Relaxed structures from a DFT study of interstitial Al at the Si core of the basal 90° Shockley partial in SiC (P63mc)

They can include metastable forms and reference structures, such as a clean host or a free molecule. Learned potentials proposed many of the starting structures, and made any amorphous part.

The defect in the dipole's cell (AlC448Si448, charge +3), relaxed in r2SCAN:
897
Lattice="19.5527 -20.1928 -1.5565 17.7566 20.1928 1.5522 0 0 12.3107" pbc="T T T"
Si 8.974 -2.385 -0.183
C 8.89 -5.504 -0.063
C 17.587 -17.965 -0.005
Si 19.385 -17.339 -0.003
C 19.46 -15.448 -0.007
Si 15.953 -14.788 -0.009
Si 21.252 -14.822 -0.008
C 15.972 -12.904 -0.01
C 21.286 -12.919 -0.011
Si 14.212 -12.268 -0.012
Si 19.517 -12.286 -0.01
Si 24.855 -12.31 -0.019
C 14.205 -10.401 -0.014
C 19.521 -10.395 -0.01
C 24.866 -10.395 -0.014
Si 12.431 -9.785 -0.017
Si 17.744 -9.763 -0.01
Si 23.085 -9.756 -0.01
Si 28.434 -9.764 -0.018
C 12.411 -7.917 -0.021
C 17.719 -7.873 -0.009
C 23.077 -7.841 -0.007
C 28.443 -7.827 -0.015
Si 8.882 -7.35 -0.037
Si 14.17 -7.28 -0.012
Si 19.487 -7.242 -0.007
Si 24.858 -7.203 -0.007
Si 30.239 -7.213 -0.018
C 14.128 -5.406 -0.007
C 19.431 -5.351 -0.003
C 24.831 -5.28 -0.002
C 30.267 -5.287 -0.02
Si 10.644 -4.885 -0.019
Si 5.412 -4.811 -0.021
Si 15.871 -4.747 -0.003
Si 21.192 -4.712 -0.002
Si 32.099 -4.707 -0.009
Si 26.618 -4.62 0.013
C 10.653 -3.056 -0.007
C 5.494 -2.927 -0.017
C 15.771 -2.857 0.007
C 21.071 -2.815 0.004
C 32.19 -2.806 -0.007
C 26.567 -2.649 0.048
Si 13.983 -2.253 0.007
Si 3.796 -2.238 0.014
Si 19.245 -2.199 0.006
Si 24.619 -2.132 0.017
Si 30.42 -2.142 0
C 13.78 -0.366 0.033
C 19.021 -0.314 0.019
C 24.184 -0.267 -0.019
C 30.813 -0.267 0.045
C 36.012 -0.304 0.01
Si 17.214 0.312 0.023
Si 32.591 0.358 0.023
C 4.061 -0.346 0.076
Si 5.938 0.244 0.126
Si 11.986 0.23 0.074
Si 27.056 0.464 0.441
Si 9.404 0.205 1.204
C 8.074 -3.028 1.364
Si 24.981 0.526 1.44
C 8.966 2.096 1.416
C 20.241 -17.979 1.538
C 22.124 -15.464 1.532
C 16.811 -15.431 1.53
Si 18.595 -14.804 1.53
Si 23.925 -14.85 1.524
C 13.326 -12.882 1.526
C 18.625 -12.911 1.529
C 23.955 -12.937 1.522
Si 16.863 -12.276 1.527
Si 22.182 -12.295 1.527
C 11.549 -10.409 1.522
C 16.86 -10.397 1.527
C 22.192 -10.393 1.528
C 27.54 -10.406 1.521
Si 9.772 -9.802 1.518
Si 15.087 -9.772 1.526
Si 20.41 -9.762 1.529
Si 25.761 -9.758 1.525
C 9.764 -7.943 1.508
C 15.062 -7.893 1.526
C 20.39 -7.861 1.532
C 25.763 -7.83 1.53
Si 11.529 -7.322 1.524
Si 16.823 -7.255 1.53
Si 22.165 -7.23 1.532
Si 27.55 -7.197 1.527
C 6.258 -5.456 1.516
C 11.508 -5.464 1.53
C 16.77 -5.371 1.535
C 22.116 -5.331 1.536
C 27.558 -5.264 1.53
Si 8.031 -4.875 1.457
Si 13.239 -4.785 1.531
Si 18.521 -4.728 1.538
Si 23.885 -4.685 1.537
Si 29.391 -4.673 1.534
C 2.895 -2.872 1.544
C 13.165 -2.896 1.545
C 18.406 -2.834 1.546
C 23.767 -2.784 1.543
C 29.462 -2.765 1.541
Si 6.376 -2.357 1.528
Si 11.393 -2.31 1.528
Si 16.6 -2.217 1.55
Si 21.918 -2.181 1.544
Si 33.137 -2.183 1.543
Si 29.972 0.398 1.532
C 19.71 2.221 1.548
C 24.908 2.38 1.534
Si 5.188 2.798 1.547
Si 10.749 2.758 1.518
Si 21.441 2.871 1.546
Si 31.889 2.903 1.546
C 5.251 4.699 1.538
C 10.686 4.661 1.533
C 16.062 4.713 1.546
C 21.388 4.751 1.543
C 26.67 4.831 1.54
C 31.925 4.781 1.542
Si 7.059 5.308 1.51
Si 12.466 5.316 1.541
Si 17.828 5.358 1.545
Si 23.129 5.414 1.545
Si 28.428 5.471 1.544
C 7.078 7.232 1.527
C 12.443 7.228 1.542
C 17.796 7.251 1.543
C 23.115 7.284 1.539
C 28.425 7.321 1.537
Si 10.654 7.853 1.539
Si 16.009 7.87 1.544
Si 21.334 7.893 1.541
Si 26.65 7.926 1.537
C 10.658 9.774 1.542
C 16.007 9.765 1.545
C 21.329 9.765 1.54
C 26.643 9.776 1.531
Si 14.23 10.4 1.545
Si 19.556 10.398 1.543
Si 24.865 10.388 1.536
C 24.866 12.25 1.533
C 14.254 12.308 1.549
C 19.574 12.286 1.545
Si 16.045 12.926 1.549
Si 21.349 12.9 1.542
C 21.393 14.78 1.544
Si 27.665 -2.144 1.573
C 11.152 -0.421 1.595
C 1.353 -0.317 1.557
C 16.381 -0.331 1.572
C 21.665 -0.295 1.553
C 33.388 -0.286 1.562
Si 3.162 0.303 1.572
Si 14.558 0.286 1.591
Si 19.862 0.329 1.555
Si 35.192 0.336 1.557
C 3.359 2.195 1.555
C 14.375 2.179 1.555
C 30.096 2.288 1.552
Si 16.141 2.823 1.552
Si 26.646 2.994 1.562
C 16.101 14.822 1.553
Si 17.9 15.448 1.552
C 18.011 17.346 1.56
Si 16.268 17.99 1.56
C 28.191 -0.257 1.671
C 6.748 -0.522 1.761
C 8.278 -0.527 2.474
Si 8.809 -2.356 2.907
Si 8.882 -7.336 3.043
C 8.879 -5.48 3.02
Si 10.617 -4.83 3.05
C 26.566 -2.71 3.035
Si 24.666 -2.133 3.049
C 24.372 -0.241 3.033
Si 7.943 2.72 2.974
C 7.955 4.644 3.028
C 17.585 -17.963 3.071
Si 19.383 -17.338 3.074
C 19.457 -15.446 3.07
Si 15.964 -14.773 3.069
Si 21.25 -14.82 3.069
C 15.979 -12.895 3.068
C 21.284 -12.919 3.066
Si 14.216 -12.268 3.066
Si 19.516 -12.285 3.068
Si 24.857 -12.313 3.059
C 14.207 -10.402 3.065
C 19.521 -10.394 3.068
C 24.867 -10.398 3.064
Si 12.433 -9.79 3.061
Si 17.743 -9.765 3.068
Si 23.085 -9.759 3.067
Si 28.434 -9.766 3.062
C 12.417 -7.926 3.058
C 17.719 -7.873 3.069
C 23.075 -7.845 3.07
C 28.444 -7.83 3.068
Si 14.172 -7.281 3.063
Si 19.487 -7.243 3.071
Si 24.856 -7.209 3.07
Si 30.238 -7.216 3.075
C 14.131 -5.407 3.066
C 19.433 -5.352 3.075
C 24.828 -5.291 3.07
C 30.266 -5.289 3.086
Si 5.412 -4.817 3.065
Si 15.869 -4.747 3.074
Si 21.194 -4.712 3.077
Si 32.094 -4.701 3.078
Si 26.617 -4.648 3.058
C 5.5 -2.941 3.075
C 10.575 -2.937 3.058
C 15.764 -2.855 3.084
C 21.079 -2.815 3.086
C 32.179 -2.791 3.088
Si 3.792 -2.248 3.083
Si 13.973 -2.247 3.09
Si 19.253 -2.202 3.086
Si 30.407 -2.126 3.091
C 13.69 -0.366 3.145
C 3.978 -0.349 3.114
C 19.047 -0.316 3.095
C 36.028 -0.304 3.093
C 30.745 -0.228 3.09
Si 5.771 0.241 3.149
Si 0.527 0.321 3.103
Si 17.235 0.312 3.099
Si 22.519 0.361 3.066
Si 32.564 0.371 3.092
C 6.071 2.132 3.07
C 11.658 2.121 3.089
C 17.063 2.205 3.089
C 22.348 2.247 3.081
C 32.716 2.259 3.084
C 27.54 2.36 3.094
Si 2.499 2.833 3.097
Si 13.445 2.784 3.093
Si 18.81 2.846 3.086
Si 24.053 2.939 3.095
Si 34.505 2.875 3.083
Si 29.305 3.005 3.083
C 13.373 4.682 3.083
C 18.735 4.731 3.083
C 24.028 4.8 3.087
C 29.302 4.846 3.075
Si 9.758 5.279 3.067
Si 15.15 5.337 3.084
Si 20.488 5.378 3.082
Si 31.082 5.445 3.08
Si 25.773 5.452 3.083
C 9.758 7.21 3.076
C 15.12 7.24 3.083
C 20.461 7.263 3.08
C 25.77 7.308 3.074
Si 7.979 7.861 3.07
Si 13.331 7.86 3.083
Si 18.677 7.881 3.081
Si 23.989 7.91 3.077
Si 29.315 7.93 3.077
C 13.332 9.768 3.084
C 18.672 9.765 3.082
C 23.984 9.769 3.075
Si 11.554 10.415 3.082
Si 16.898 10.398 3.083
Si 22.209 10.394 3.079
C 11.571 12.344 3.085
C 16.921 12.297 3.086
C 22.218 12.27 3.08
Si 13.372 12.944 3.088
Si 18.703 12.917 3.085
Si 23.991 12.871 3.072
C 13.418 14.849 3.092
C 18.758 14.807 3.089
Si 20.545 15.427 3.086
Si 15.233 15.461 3.092
C 15.339 17.362 3.099
Si 18.922 17.978 3.1
Si 11.813 0.22 3.191
Si 27.775 0.551 3.289
Si 8.341 0.215 4.296
C 8.059 -3.007 4.497
C 8.796 2.083 4.505
C 20.237 -17.977 4.613
C 22.123 -15.462 4.606
C 16.811 -15.431 4.608
Si 18.596 -14.805 4.61
Si 23.925 -14.848 4.599
C 13.326 -12.882 4.605
C 18.626 -12.911 4.608
C 23.955 -12.936 4.598
Si 16.863 -12.276 4.608
Si 22.182 -12.295 4.604
C 11.549 -10.41 4.6
C 16.86 -10.396 4.608
C 22.192 -10.393 4.606
C 27.54 -10.408 4.599
Si 9.773 -9.803 4.592
Si 15.086 -9.771 4.605
Si 20.411 -9.761 4.607
Si 25.761 -9.759 4.603
C 9.765 -7.945 4.581
C 15.061 -7.891 4.605
C 20.393 -7.859 4.609
C 25.761 -7.831 4.608
Si 11.527 -7.319 4.588
Si 16.822 -7.256 4.608
Si 22.168 -7.227 4.61
Si 27.546 -7.194 4.607
C 6.259 -5.463 4.597
C 11.506 -5.459 4.583
C 16.768 -5.372 4.612
C 22.126 -5.323 4.613
C 27.537 -5.252 4.611
Si 8.022 -4.866 4.556
Si 13.245 -4.797 4.605
Si 18.52 -4.729 4.614
Si 23.901 -4.676 4.613
Si 29.343 -4.626 4.612
C 2.898 -2.866 4.625
C 13.179 -2.919 4.617
C 18.404 -2.836 4.62
C 23.817 -2.758 4.616
C 29.338 -2.628 4.615
Si 11.412 -2.363 4.628
Si 6.38 -2.298 4.611
Si 16.601 -2.218 4.622
Si 21.947 -2.181 4.618
Si 33.145 -2.178 4.617
Si 27.382 -2.125 4.615
C 16.395 -0.333 4.63
C 21.729 -0.293 4.621
C 26.839 -0.278 4.616
C 33.379 -0.282 4.621
Si 14.583 0.287 4.644
Si 19.889 0.33 4.626
Si 35.186 0.338 4.624
Si 25.103 0.4 4.618
Si 30.01 0.564 4.622
C 3.373 2.19 4.639
C 14.391 2.181 4.626
C 19.718 2.22 4.624
C 24.961 2.291 4.618
C 30.157 2.405 4.619
Si 10.68 2.685 4.601
Si 5.208 2.783 4.631
Si 16.149 2.827 4.625
Si 21.45 2.868 4.621
Si 26.658 2.998 4.618
Si 31.92 2.951 4.62
C 10.653 4.621 4.612
C 5.259 4.689 4.618
C 16.067 4.715 4.622
C 21.391 4.75 4.619
C 26.666 4.838 4.616
C 31.947 4.814 4.619
Si 7.066 5.295 4.589
Si 12.448 5.296 4.618
Si 17.83 5.36 4.621
Si 23.13 5.422 4.618
Si 28.43 5.465 4.617
C 7.081 7.224 4.605
C 12.435 7.217 4.619
C 17.797 7.252 4.62
C 23.114 7.289 4.616
C 28.427 7.319 4.616
Si 10.652 7.853 4.615
Si 16.01 7.871 4.621
Si 21.333 7.895 4.618
Si 26.651 7.922 4.613
C 10.658 9.774 4.619
C 16.007 9.765 4.622
C 21.328 9.767 4.618
C 26.643 9.774 4.609
Si 14.231 10.401 4.622
Si 19.555 10.398 4.621
Si 24.867 10.389 4.613
C 14.254 12.31 4.625
C 19.573 12.286 4.623
C 24.868 12.254 4.61
Si 16.045 12.927 4.626
Si 21.348 12.899 4.62
C 16.102 14.823 4.629
C 21.392 14.778 4.623
Si 17.901 15.448 4.629
C 18.014 17.347 4.638
Si 16.271 17.992 4.638
C 6.596 -0.402 4.691
C 1.372 -0.318 4.65
Si 3.192 0.298 4.673
C 11.021 -0.534 4.838
C 9.481 -0.555 5.516
Si 27.785 0.552 5.937
Si 8.974 -2.385 5.972
C 17.588 -17.965 6.149
C 19.46 -15.448 6.148
Si 15.953 -14.788 6.146
Si 21.252 -14.822 6.147
C 15.972 -12.904 6.145
C 21.286 -12.919 6.145
Si 14.212 -12.268 6.144
Si 19.517 -12.286 6.146
Si 24.855 -12.311 6.137
C 14.205 -10.401 6.143
C 19.521 -10.394 6.146
C 24.866 -10.397 6.142
Si 12.431 -9.785 6.139
Si 17.744 -9.763 6.146
Si 23.084 -9.758 6.145
Si 28.434 -9.766 6.139
C 12.411 -7.917 6.135
C 17.719 -7.873 6.147
C 23.075 -7.845 6.148
C 28.444 -7.831 6.144
Si 8.882 -7.35 6.118
Si 14.17 -7.28 6.144
Si 19.488 -7.242 6.149
Si 24.855 -7.209 6.147
Si 30.239 -7.216 6.139
C 8.89 -5.504 6.092
C 14.128 -5.406 6.148
C 30.266 -5.289 6.136
Si 10.644 -4.885 6.137
Si 5.412 -4.811 6.135
Si 32.094 -4.701 6.147
C 10.652 -3.056 6.149
C 5.495 -2.927 6.138
C 21.078 -2.814 6.15
C 32.18 -2.791 6.145
Si 30.408 -2.126 6.141
C 11.685 2.122 6.144
C 27.54 2.36 6.14
Si 7.954 2.724 6.093
Si 24.053 2.939 6.142
C 7.958 4.647 6.128
C 24.028 4.8 6.148
Si 9.759 5.283 6.146
Si 25.773 5.452 6.15
Si 7.979 7.861 6.147
Si 19.385 -17.339 6.152
C 19.433 -5.352 6.152
C 24.828 -5.291 6.153
Si 15.87 -4.748 6.152
Si 21.194 -4.711 6.15
Si 26.617 -4.648 6.165
C 15.769 -2.858 6.161
C 26.566 -2.71 6.194
Si 13.982 -2.253 6.162
Si 3.797 -2.238 6.169
Si 19.251 -2.202 6.155
Si 24.666 -2.133 6.183
C 13.778 -0.367 6.186
C 4.062 -0.346 6.232
C 19.04 -0.316 6.157
C 36.021 -0.304 6.16
C 24.373 -0.241 6.203
C 30.75 -0.229 6.151
Si 11.984 0.23 6.229
Si 0.515 0.323 6.174
Si 17.223 0.311 6.169
Si 22.52 0.361 6.174
Si 32.567 0.371 6.151
C 6.102 2.141 6.187
C 17.059 2.204 6.165
C 22.348 2.247 6.159
C 32.717 2.258 6.158
Si 2.495 2.835 6.171
Si 13.457 2.795 6.156
Si 18.808 2.845 6.161
Si 34.506 2.875 6.163
Si 29.304 3.006 6.154
C 13.378 4.689 6.157
C 18.734 4.73 6.159
C 29.302 4.846 6.161
Si 15.153 5.34 6.158
Si 20.488 5.378 6.156
Si 31.082 5.445 6.157
C 9.759 7.212 6.153
C 15.122 7.241 6.159
C 20.461 7.262 6.156
C 25.77 7.308 6.154
Si 13.332 7.858 6.157
Si 18.677 7.881 6.159
Si 23.989 7.91 6.154
Si 29.315 7.929 6.154
C 13.334 9.765 6.159
C 18.672 9.765 6.16
C 23.984 9.769 6.152
Si 11.557 10.41 6.159
Si 16.898 10.398 6.161
Si 22.209 10.393 6.156
C 11.577 12.332 6.163
C 16.921 12.297 6.164
C 22.218 12.269 6.157
Si 13.374 12.943 6.164
Si 18.703 12.918 6.163
Si 23.991 12.868 6.151
C 13.423 14.848 6.168
C 18.759 14.808 6.167
Si 20.545 15.43 6.165
Si 15.235 15.462 6.169
C 15.343 17.364 6.174
Si 18.925 17.979 6.18
Si 5.939 0.244 6.282
Si 9.404 0.205 7.359
C 8.073 -3.028 7.52
Si 8.03 -4.875 7.613
C 28.191 -0.257 7.56
C 8.966 2.096 7.571
C 20.24 -17.98 7.694
C 22.124 -15.464 7.687
C 16.81 -15.433 7.685
Si 23.925 -14.85 7.679
Si 18.595 -14.805 7.685
C 13.323 -12.888 7.682
C 18.625 -12.911 7.684
C 23.955 -12.937 7.678
Si 16.863 -12.277 7.683
Si 22.182 -12.295 7.683
C 11.549 -10.411 7.678
C 16.86 -10.397 7.683
C 22.192 -10.393 7.684
C 27.54 -10.406 7.678
Si 9.772 -9.803 7.673
Si 15.087 -9.772 7.682
Si 20.41 -9.762 7.685
Si 25.761 -9.758 7.681
C 9.764 -7.944 7.664
C 15.062 -7.893 7.681
C 20.39 -7.861 7.687
C 25.763 -7.83 7.685
Si 11.529 -7.322 7.68
Si 16.823 -7.255 7.686
Si 22.165 -7.229 7.687
Si 27.55 -7.197 7.686
C 6.258 -5.457 7.671
C 11.508 -5.464 7.685
C 16.77 -5.371 7.69
C 22.116 -5.33 7.69
C 27.558 -5.264 7.691
Si 13.239 -4.785 7.686
Si 18.521 -4.728 7.691
Si 23.885 -4.685 7.688
Si 29.392 -4.673 7.689
C 2.895 -2.872 7.699
C 13.165 -2.896 7.7
C 18.406 -2.834 7.695
C 23.767 -2.783 7.688
C 29.463 -2.765 7.689
Si 6.376 -2.357 7.683
Si 11.393 -2.309 7.684
Si 16.6 -2.217 7.701
Si 21.918 -2.18 7.691
Si 33.138 -2.183 7.692
Si 27.665 -2.142 7.657
C 1.353 -0.317 7.713
C 16.381 -0.331 7.717
C 21.665 -0.295 7.687
C 33.389 -0.286 7.683
Si 3.162 0.303 7.728
Si 14.558 0.286 7.741
Si 19.862 0.329 7.693
Si 35.193 0.336 7.696
Si 29.973 0.397 7.705
C 3.358 2.195 7.71
C 14.375 2.178 7.708
C 19.71 2.221 7.697
C 30.096 2.288 7.685
C 24.908 2.38 7.702
Si 5.188 2.798 7.702
Si 10.749 2.758 7.673
Si 16.141 2.823 7.703
Si 21.441 2.871 7.694
Si 31.889 2.903 7.694
Si 26.646 2.994 7.671
C 5.251 4.699 7.693
C 10.686 4.661 7.688
C 16.062 4.713 7.699
C 21.388 4.751 7.695
C 26.67 4.831 7.693
C 31.925 4.781 7.697
Si 7.059 5.308 7.666
Si 12.466 5.316 7.697
Si 17.828 5.358 7.698
Si 23.129 5.414 7.69
Si 28.428 5.471 7.69
C 7.079 7.232 7.683
C 12.443 7.228 7.697
C 17.796 7.251 7.697
C 23.116 7.284 7.692
C 28.425 7.321 7.694
Si 10.654 7.852 7.694
Si 16.009 7.87 7.699
Si 21.334 7.893 7.695
Si 26.65 7.926 7.69
C 10.659 9.774 7.698
C 16.007 9.765 7.7
C 21.329 9.765 7.695
C 26.643 9.776 7.687
Si 14.23 10.4 7.7
Si 19.556 10.398 7.698
Si 24.865 10.388 7.69
C 24.866 12.25 7.689
C 14.254 12.309 7.703
C 19.574 12.286 7.701
Si 16.045 12.926 7.703
Si 21.349 12.9 7.697
C 16.101 14.823 7.707
C 21.393 14.78 7.7
Si 17.9 15.448 7.707
C 18.012 17.345 7.715
Si 16.27 17.992 7.714
C 11.152 -0.421 7.75
Si 24.981 0.526 7.796
C 6.748 -0.522 7.917
C 8.278 -0.527 8.63
Si 27.057 0.465 8.791
Si 8.809 -2.356 9.063
Si 7.943 2.72 9.13
C 17.582 -17.965 9.226
Si 19.381 -17.339 9.229
C 19.457 -15.447 9.225
Si 15.962 -14.777 9.224
Si 21.249 -14.821 9.224
C 15.978 -12.897 9.223
C 21.284 -12.919 9.222
Si 14.214 -12.272 9.221
Si 19.516 -12.286 9.223
Si 24.857 -12.312 9.215
C 14.206 -10.405 9.22
C 19.521 -10.395 9.224
C 24.868 -10.396 9.22
Si 12.433 -9.791 9.217
Si 17.743 -9.765 9.223
Si 23.086 -9.757 9.223
Si 28.434 -9.764 9.219
C 12.417 -7.927 9.213
C 17.719 -7.874 9.225
C 23.077 -7.842 9.225
C 28.443 -7.827 9.226
Si 8.882 -7.337 9.198
Si 14.172 -7.281 9.219
Si 19.487 -7.243 9.226
Si 24.858 -7.203 9.224
Si 30.239 -7.213 9.232
C 8.879 -5.48 9.175
C 14.131 -5.407 9.221
C 19.431 -5.352 9.23
C 24.831 -5.279 9.225
C 30.267 -5.287 9.242
Si 5.412 -4.817 9.221
Si 10.617 -4.829 9.205
Si 15.87 -4.746 9.229
Si 21.192 -4.712 9.229
Si 32.099 -4.708 9.233
Si 26.618 -4.62 9.21
C 5.5 -2.941 9.23
C 10.575 -2.937 9.214
C 15.766 -2.853 9.238
C 21.072 -2.815 9.232
C 32.189 -2.806 9.24
C 26.567 -2.648 9.181
Si 3.791 -2.248 9.239
Si 13.974 -2.247 9.244
Si 19.247 -2.199 9.235
Si 24.618 -2.131 9.215
Si 30.42 -2.141 9.232
C 19.028 -0.313 9.233
C 30.812 -0.267 9.193
C 36.02 -0.304 9.243
Si 17.226 0.312 9.244
Si 22.422 0.35 9.248
Si 32.59 0.358 9.219
C 6.071 2.132 9.226
C 11.658 2.121 9.244
C 17.058 2.205 9.24
C 22.318 2.246 9.239
C 27.51 2.314 9.244
C 32.71 2.252 9.236
Si 13.445 2.783 9.248
Si 18.805 2.847 9.236
Si 24.017 2.946 9.238
Si 34.502 2.874 9.238
Si 29.319 2.998 9.192
C 7.955 4.643 9.184
C 13.373 4.682 9.238
C 18.734 4.731 9.236
C 24.018 4.803 9.241
C 29.293 4.831 9.23
Si 9.758 5.279 9.222
Si 15.15 5.336 9.239
Si 20.486 5.38 9.234
Si 31.082 5.439 9.235
Si 25.763 5.456 9.222
C 9.758 7.21 9.232
C 15.12 7.24 9.238
C 20.46 7.263 9.234
C 25.768 7.308 9.228
Si 7.979 7.861 9.226
Si 13.331 7.859 9.238
Si 18.677 7.881 9.236
Si 23.985 7.911 9.231
Si 29.313 7.927 9.232
C 13.332 9.768 9.239
C 18.672 9.765 9.237
C 23.983 9.769 9.23
Si 11.554 10.415 9.237
Si 16.898 10.399 9.238
Si 22.208 10.394 9.234
C 11.571 12.344 9.241
C 16.921 12.297 9.241
C 22.218 12.27 9.235
Si 13.372 12.944 9.241
Si 18.703 12.917 9.24
Si 23.991 12.871 9.228
C 13.418 14.849 9.244
C 18.758 14.807 9.244
Si 20.545 15.427 9.241
Si 15.234 15.461 9.246
C 13.693 -0.366 9.299
C 3.977 -0.35 9.27
C 24.183 -0.267 9.254
Si 5.771 0.241 9.305
Si 11.814 0.221 9.345
Si 0.523 0.321 9.257
Si 2.498 2.832 9.252
C 15.34 17.362 9.251
Si 18.922 17.978 9.254
Si 8.341 0.215 10.451
Si 9.773 -9.804 10.748
C 9.765 -7.946 10.736
Si 11.528 -7.319 10.743
C 11.507 -5.458 10.738
Si 8.022 -4.866 10.712
C 8.059 -3.007 10.653
C 8.796 2.083 10.661
Si 7.066 5.295 10.745
C 20.236 -17.978 10.768
C 22.123 -15.463 10.762
C 16.81 -15.433 10.764
Si 18.595 -14.806 10.765
Si 23.924 -14.848 10.754
C 13.323 -12.888 10.76
C 18.625 -12.912 10.763
C 23.955 -12.936 10.754
Si 16.862 -12.277 10.763
Si 22.182 -12.294 10.759
C 11.549 -10.412 10.754
C 16.86 -10.397 10.762
C 22.192 -10.392 10.761
C 27.539 -10.407 10.754
Si 15.086 -9.771 10.759
Si 20.41 -9.761 10.763
Si 25.762 -9.756 10.759
C 15.061 -7.891 10.759
C 20.392 -7.86 10.765
C 25.762 -7.824 10.763
Si 16.822 -7.255 10.763
Si 22.167 -7.227 10.765
Si 27.544 -7.182 10.762
C 6.259 -5.463 10.753
C 16.769 -5.371 10.767
C 22.12 -5.326 10.768
C 27.535 -5.225 10.766
Si 13.246 -4.796 10.761
Si 18.52 -4.727 10.77
Si 23.893 -4.68 10.768
Si 29.346 -4.612 10.767
C 2.897 -2.866 10.78
C 13.18 -2.918 10.772
C 18.405 -2.833 10.775
C 23.788 -2.777 10.771
C 29.35 -2.611 10.771
Si 11.413 -2.363 10.784
Si 6.38 -2.298 10.766
Si 16.601 -2.216 10.778
Si 21.914 -2.178 10.773
Si 33.147 -2.188 10.772
Si 27.398 -2.055 10.77
C 6.596 -0.402 10.846
C 1.366 -0.318 10.805
C 16.394 -0.33 10.785
C 21.613 -0.298 10.777
C 33.377 -0.287 10.776
C 26.809 -0.208 10.772
Si 3.189 0.298 10.828
Si 14.583 0.288 10.8
Si 19.833 0.328 10.781
Si 35.184 0.336 10.78
Si 24.984 0.382 10.773
Si 30.199 0.415 10.775
Al 28.178 1.215 10.772
C 3.373 2.189 10.794
C 14.39 2.181 10.782
C 19.697 2.222 10.779
C 24.899 2.285 10.773
C 30.135 2.364 10.774
Si 10.68 2.685 10.757
Si 5.208 2.783 10.786
Si 16.148 2.826 10.78
Si 21.427 2.874 10.776
Si 31.911 2.939 10.775
Si 26.541 3.043 10.773
C 10.654 4.621 10.768
C 5.258 4.689 10.773
C 16.066 4.715 10.777
C 21.383 4.754 10.775
C 26.654 4.848 10.772
C 31.944 4.804 10.775
Si 12.449 5.296 10.774
Si 17.83 5.359 10.776
Si 23.121 5.426 10.773
Si 28.429 5.456 10.772
C 7.081 7.224 10.761
C 12.435 7.217 10.774
C 17.797 7.252 10.775
C 23.112 7.291 10.771
C 28.424 7.309 10.771
Si 10.652 7.853 10.771
Si 16.01 7.871 10.776
Si 21.331 7.896 10.773
Si 26.649 7.92 10.769
C 10.658 9.775 10.775
C 16.008 9.765 10.777
C 21.327 9.767 10.773
C 26.643 9.771 10.764
Si 14.231 10.401 10.777
Si 19.555 10.398 10.776
Si 24.866 10.388 10.768
C 14.255 12.309 10.779
C 19.573 12.286 10.778
C 24.868 12.254 10.765
Si 16.045 12.926 10.78
Si 21.348 12.899 10.775
C 16.102 14.822 10.783
C 21.391 14.778 10.778
Si 17.901 15.448 10.784
C 18.013 17.347 10.792
Si 16.269 17.991 10.792
C 11.022 -0.534 10.994
C 9.482 -0.554 11.671
Si 7.954 2.724 12.248
Si 0.511 0.323 12.332
Si 22.424 0.35 12.303
C 6.102 2.141 12.342
C 11.685 2.122 12.3
C 17.054 2.205 12.324
C 22.319 2.246 12.312
C 27.51 2.314 12.302
C 32.71 2.251 12.316
Si 2.494 2.835 12.326
Si 13.458 2.795 12.312
Si 18.803 2.846 12.321
Si 24.018 2.946 12.31
Si 34.503 2.873 12.318
C 7.959 4.647 12.283
C 13.379 4.689 12.313
C 18.733 4.731 12.317
C 24.018 4.803 12.305
C 29.293 4.831 12.316
Si 9.759 5.283 12.302
Si 15.154 5.34 12.314
Si 20.485 5.379 12.315
Si 31.082 5.439 12.313
Si 25.763 5.457 12.321
C 9.759 7.212 12.308
C 15.122 7.241 12.314
C 20.46 7.263 12.313
C 25.768 7.308 12.31
Si 7.979 7.861 12.302
Si 13.332 7.858 12.312
Si 18.676 7.881 12.315
Si 23.986 7.911 12.31
Si 29.313 7.927 12.31
C 13.334 9.766 12.314
C 18.672 9.765 12.315
C 23.983 9.769 12.308
Si 11.557 10.41 12.314
Si 16.898 10.398 12.316
Si 22.208 10.393 12.312
C 11.577 12.332 12.318
C 16.921 12.297 12.319
C 22.218 12.269 12.313
Si 13.375 12.94 12.32
Si 18.703 12.918 12.318
Si 23.991 12.868 12.307
C 13.426 14.841 12.323
C 18.758 14.808 12.322
Si 20.545 15.43 12.32
Si 15.237 15.459 12.324
C 15.346 17.36 12.33
Si 18.923 17.979 12.335
Si 29.319 2.998 12.355
